Cubic AgBaCoH6 from first principles

This crystal was derived from NaBaCoH6 (F-43m; itself a constructed crystal) by replacing Na by Ag.

We optimised the atoms and lattice with plane-wave HSE06 in VASP, keeping the symmetry. We then ran RPA@r2SCAN (VASP) on the result. For comparison we relaxed it with r2SCAN (VASP).

Computing times, on virtual CPUs of a shared Intel Xeon server
Method | k-points | One run
HSE06 (VASP) | 4×4×4 | not given
r2SCAN (VASP) | 6×6×6 | not given
rSCAN (Quantum ESPRESSO) | 6×6×6 | 6.5 min on 2 CPUs
r2SCAN-L (VASP) | 6×6×6 | not given
M05 (VASP) | 3×3×3 | not given
RPA@r2SCAN (VASP) | n/a | not given
HSE06+BSE (VASP) | 6×6×6 | not given
One run is the wall time to compute the 9-atom cell from scratch, at fixed geometry with those k-points, plus any analysis of its bands, orbitals and charges, which differs between methods. Semilocal runs correct the energies, forces and stresses of HSE06 (VASP) for a coarse k-mesh, and a single run's time leaves them out. The time of a method with +BSE in its name includes its semilocal bands and screening, but not the run whose gap it borrows. The RPA's time for a cell covers about twenty starts of its program, on the primitive cell and several k-meshes, which count as one run.

A machine-learned potential finds that this structure, once disturbed, distorts and gains at least 47 meV per atom. The properties listed below are for a state with no moment on Co. The RPA's numerical error is about 5 meV per atom in a crystal with a clear gap and 15 in one without, or at times three times that, so it doesn't resolve smaller differences. Its formation energies count from magnetic elements whose own energies can be 0.1 to 0.2 eV per atom off.

Band gap (eV): HSE06 gives 4.22, r2SCAN gives 2.54
Formation energy (eV/atom): HSE06 gives −0.228, r2SCAN gives −0.212, RPA@r2SCAN gives −0.128
Volume per atom (Å³): HSE06 gives 11.18, r2SCAN gives 11.12
Harmonic-mean electron mass (m_e): r2SCAN gives 1.110

In HSE06 the conduction edge is mainly Co d. Excitons were added by the Bethe-Salpeter equation (HSE06+BSE, in VASP), on r2SCAN bands moved rigidly to the gap of HSE06. In tests, such excitons' binding energies lay 10 to 90% above those of published calculations. The ions are held still. In a polar crystal their screening weakens the real binding, at times severalfold if it is well under 1 eV. The equation's k-mesh and limited bands can put its refractive index 5% off, or 10% near the absorption edge. HSE06's gap is often 1 to 3 eV too narrow in a wide-gap crystal, and about 1 eV in a thin film, which puts the excitons too low by as much, and an index up to 15% too high. In HSE06+BSE, the lowest direct exciton's binding energy is 1.16 eV and the mean refractive index at 589 nm is 2.25. The binding energy counts from the smallest direct gap, and that exciton is dark or weak.

At 0 K, PBEsol in the program GPAW finds it unstable, with imaginary vibration at the zone centre (down to 295i cm⁻¹).

data_AgBaCoH6
_symmetry_space_group_name_H-M 'F-43m'
_symmetry_Int_Tables_number 216
_cell_length_a 7.384
_cell_length_b 7.384
_cell_length_c 7.384
_cell_angle_alpha 90
_cell_angle_beta 90
_cell_angle_gamma 90
loop_
_atom_site_label
_atom_site_fract_x
_atom_site_fract_y
_atom_site_fract_z
H1 0.0409 0.25 0.25
Ag1 0 0 0
Co1 0.25 0.25 0.25
Ba1 0 0 0.5

Co has 6 H at 1.54 Å.